Relaxed structures: R-3m GeSb2Te4(0001) on R-3m BaTiF6(11-20)

6 cells of GeSb2Te4(0001) on 3 of BaTiF6(11-20), with [10-10] along [0001]; the film is strained by −0.4% and −2.7% in the plane and +1.7% along its normal. The learned potential PET-MAD placed the film on the substrate, for up to three pairs of terminations. DFT then relaxed up to 6 Å on each side of the interface, with the rest of the substrate held and the rest of the film rigid, and the same atoms of each slab alone.

The interface (15 Ba, 90 F, 12 Ge, 24 Sb, 48 Te and 15 Ti atoms), relaxed in r2SCAN+rVV10:
204
Lattice="3.5257 6.2508 0 -11.082 6.2508 0 0 0 60.48" pbc="T T F"
F 0.609 2.34 7.662
F -6.825 3.907 7.654
F -1.955 3.907 7.654
F -5.604 8.591 7.662
F -0.735 8.591 7.662
F -8.168 10.158 7.654
Ti -3.104 3.125 8.849
Ti -9.317 9.376 8.849
Ti -4.447 9.376 8.849
F -2.24 1.442 8.861
F -3.97 4.807 8.867
F 0.899 4.808 8.867
F -8.453 7.693 8.861
F -3.584 7.693 8.861
F -5.314 11.058 8.867
Ba -11.08 6.251 9.065
Ba -6.211 6.252 9.065
Ba -1.342 6.252 9.065
F -4.253 2.492 10.229
F 0.617 2.492 10.229
F -1.95 3.761 10.223
F -5.596 8.743 10.229
F -8.163 10.012 10.223
F -3.294 10.012 10.223
F -9.845 5.633 11.37
F -4.976 5.633 11.37
F -0.107 5.633 11.37
F -7.453 6.868 11.367
F -2.584 6.868 11.367
F 2.286 6.868 11.367
Ba -5.541 3.125 12.657
Ba -0.672 3.125 12.657
F -7.902 4.532 12.657
F -3.033 4.532 12.657
F 1.837 4.532 12.657
Ti -8.647 6.251 12.657
Ti -3.778 6.251 12.657
Ti 1.091 6.251 12.657
F -9.393 7.97 12.657
F -4.524 7.97 12.657
F 0.346 7.97 12.657
Ba -6.885 9.376 12.657
F -9.854 5.633 13.951
F -4.984 5.633 13.951
F -0.115 5.633 13.951
F -7.441 6.869 13.951
F -2.572 6.869 13.951
F 2.297 6.869 13.951
F -4.313 2.507 15.037
F 0.557 2.507 15.037
F -1.9 3.744 15.037
F -5.656 8.758 15.037
F -8.113 9.994 15.037
F -3.244 9.994 15.037
Ba 0 0 16.33
F -2.361 1.406 16.33
Ti -3.106 3.125 16.33
Ti 1.763 3.125 16.33
F -3.852 4.844 16.33
F 1.017 4.844 16.33
Ba -6.213 6.251 16.33
Ba -1.343 6.251 16.33
F -8.574 7.657 16.33
F -3.704 7.657 16.33
Ti -4.45 9.376 16.33
F -5.195 11.095 16.33
F -4.313 2.507 17.624
F 0.557 2.507 17.624
F -1.9 3.744 17.624
F -5.656 8.758 17.624
F -8.113 9.994 17.624
F -3.244 9.994 17.624
F -9.854 5.633 18.709
F -4.984 5.633 18.709
F -0.115 5.633 18.709
F -7.441 6.869 18.709
F -2.572 6.869 18.709
F 2.297 6.869 18.709
F -7.897 4.546 20.004
F -3.035 4.544 19.99
F 1.843 4.545 20.01
Ti -8.65 6.254 19.981
Ti -3.78 6.252 19.984
Ti 1.092 6.252 19.982
F -9.398 7.96 19.992
F -4.527 7.961 19.995
F 0.341 7.96 20.005
Ba -5.545 3.128 20.066
Ba -0.673 3.13 20.062
Ba -6.882 9.374 20.074
F -9.841 5.629 21.298
F -4.976 5.631 21.295
F -0.106 5.634 21.289
F -7.466 6.879 21.302
F -2.583 6.877 21.291
F 2.287 6.875 21.293
F -4.266 2.51 22.446
F 0.628 2.502 22.414
F -1.975 3.797 22.395
F -5.603 8.7 22.443
F -8.14 10.002 22.465
F -3.324 10.011 22.457
Ba -0.005 0.006 23.596
Ba -6.248 6.224 23.605
Ba -1.315 6.287 23.587
F -2.232 1.479 23.776
Ti 1.75 3.138 23.815
Ti -3.093 3.162 23.794
F -3.983 4.823 23.809
F 0.94 4.847 23.767
F -8.511 7.681 23.847
F -3.573 7.68 23.801
Ti -4.464 9.34 23.826
F -5.34 11.018 23.835
F -1.885 3.973 24.922
F -4.214 2.386 25.024
F 0.509 2.414 24.953
F -5.63 8.522 24.994
F -8.184 10.139 25.036
F -3.309 10.102 25.027
Te -6.176 5.61 27.907
Te 1.11 5.594 27.888
Te -9.864 7.651 27.937
Te -2.579 7.654 27.891
Te -6.272 9.777 27.922
Te -2.495 3.494 27.959
Sb -3.753 5.57 29.648
Sb -7.449 7.648 29.647
Sb -0.157 7.641 29.629
Sb -3.862 9.73 29.623
Sb -7.531 11.808 29.639
Sb -0.08 3.478 29.654
Te -1.264 1.38 31.676
Te -4.952 3.454 31.684
Te -8.645 5.538 31.657
Te -1.345 5.53 31.679
Te -5.03 7.635 31.675
Te -8.727 9.703 31.69
Ge -2.533 3.424 33.378
Ge -6.227 5.508 33.378
Ge 1.077 5.508 33.378
Ge -9.921 7.592 33.378
Ge -2.617 7.592 33.378
Ge -6.311 9.675 33.378
Te -0.102 3.422 35.091
Te -3.796 5.505 35.091
Te -7.49 7.589 35.091
Te -0.186 7.589 35.091
Te -3.88 9.673 35.091
Te -7.574 11.756 35.091
Sb -1.278 1.332 37.132
Sb -4.972 3.416 37.132
Sb -8.666 5.499 37.132
Sb -1.363 5.499 37.132
Sb -5.057 7.583 37.132
Sb -8.751 9.666 37.132
Te -2.544 3.407 38.86
Te -6.238 5.49 38.86
Te 1.066 5.49 38.86
Te -9.932 7.574 38.86
Te -2.628 7.574 38.86
Te -6.322 9.657 38.86
Te -0.085 3.448 41.881
Te -3.779 5.532 41.881
Te -7.473 7.615 41.881
Te -0.169 7.615 41.881
Te -3.863 9.699 41.881
Te -7.557 11.783 41.881
Sb -1.267 1.353 43.61
Sb -4.961 3.437 43.61
Sb -8.655 5.52 43.61
Sb -1.352 5.52 43.61
Sb -5.046 7.604 43.61
Sb -8.74 9.687 43.61
Te -2.53 3.433 45.649
Te -6.224 5.517 45.649
Te 1.08 5.517 45.649
Te -9.918 7.6 45.649
Te -2.614 7.6 45.649
Te -6.308 9.684 45.649
Ge -0.099 3.424 47.365
Ge -3.793 5.508 47.365
Ge -7.487 7.592 47.365
Ge -0.183 7.592 47.365
Ge -3.877 9.675 47.365
Ge -7.571 11.759 47.365
Te -1.286 1.325 49.044
Te -4.98 3.408 49.044
Te -8.674 5.492 49.044
Te -1.37 5.492 49.044
Te -5.064 7.575 49.044
Te -8.758 9.659 49.044
Sb -2.547 3.391 51.086
Sb -6.241 5.474 51.086
Sb 1.063 5.474 51.086
Sb -9.935 7.558 51.086
Sb -2.631 7.558 51.086
Sb -6.325 9.641 51.086
Te -0.126 3.373 52.811
Te -3.82 5.457 52.811
Te -7.514 7.541 52.811
Te -0.21 7.541 52.811
Te -3.904 9.624 52.811
Te -7.598 11.708 52.811

The strained slab of R-3m GeSb2Te4(0001) alone (12 Ge, 24 Sb and 48 Te atoms), relaxed in r2SCAN+rVV10:
84
Lattice="3.5257 6.2508 0 -11.082 6.2508 0 0 0 38.4" pbc="T T F"
Te -2.491 3.514 6.755
Te -6.185 5.598 6.755
Te 1.119 5.598 6.754
Te -9.88 7.681 6.754
Te -2.575 7.681 6.755
Te -6.27 9.765 6.754
Sb -0.07 3.488 8.477
Sb -3.764 5.572 8.477
Sb -7.458 7.655 8.476
Sb -0.154 7.655 8.477
Sb -3.849 9.739 8.476
Sb -7.542 11.822 8.476
Te -1.257 1.385 10.51
Te -4.951 3.469 10.51
Te -8.645 5.552 10.51
Te -1.341 5.553 10.51
Te -5.036 7.636 10.51
Te -8.729 9.719 10.51
Ge -2.531 3.439 12.212
Ge -6.225 5.523 12.212
Ge 1.079 5.523 12.212
Ge -9.919 7.607 12.212
Ge -2.615 7.607 12.212
Ge -6.309 9.69 12.212
Te -0.099 3.437 13.926
Te -3.793 5.52 13.926
Te -7.487 7.604 13.926
Te -0.184 7.604 13.926
Te -3.878 9.688 13.926
Te -7.572 11.771 13.926
Sb -1.276 1.347 15.966
Sb -4.97 3.43 15.966
Sb -8.664 5.514 15.966
Sb -1.36 5.514 15.966
Sb -5.054 7.598 15.966
Sb -8.748 9.681 15.966
Te -2.542 3.421 17.695
Te -6.236 5.505 17.695
Te 1.068 5.505 17.695
Te -9.93 7.589 17.695
Te -2.626 7.589 17.695
Te -6.32 9.672 17.695
Te -0.083 3.463 20.715
Te -3.777 5.547 20.715
Te -7.471 7.63 20.715
Te -0.167 7.63 20.715
Te -3.861 9.714 20.715
Te -7.555 11.797 20.715
Sb -1.265 1.368 22.445
Sb -4.959 3.451 22.445
Sb -8.653 5.535 22.445
Sb -1.349 5.535 22.445
Sb -5.043 7.619 22.445
Sb -8.737 9.702 22.445
Te -2.527 3.448 24.483
Te -6.222 5.532 24.483
Te 1.082 5.532 24.483
Te -9.915 7.615 24.483
Te -2.612 7.615 24.483
Te -6.306 9.699 24.483
Ge -0.097 3.439 26.2
Ge -3.791 5.523 26.2
Ge -7.484 7.607 26.2
Ge -0.181 7.607 26.2
Ge -3.875 9.69 26.2
Ge -7.569 11.774 26.2
Te -1.283 1.339 27.878
Te -4.977 3.423 27.878
Te -8.671 5.507 27.878
Te -1.368 5.507 27.878
Te -5.062 7.59 27.878
Te -8.756 9.674 27.878
Sb -2.545 3.406 29.92
Sb -6.239 5.489 29.92
Sb 1.065 5.489 29.92
Sb -9.933 7.573 29.92
Sb -2.629 7.573 29.92
Sb -6.323 9.656 29.92
Te -0.124 3.388 31.646
Te -3.818 5.472 31.646
Te -7.512 7.555 31.646
Te -0.208 7.556 31.646
Te -3.902 9.639 31.646
Te -7.596 11.723 31.646
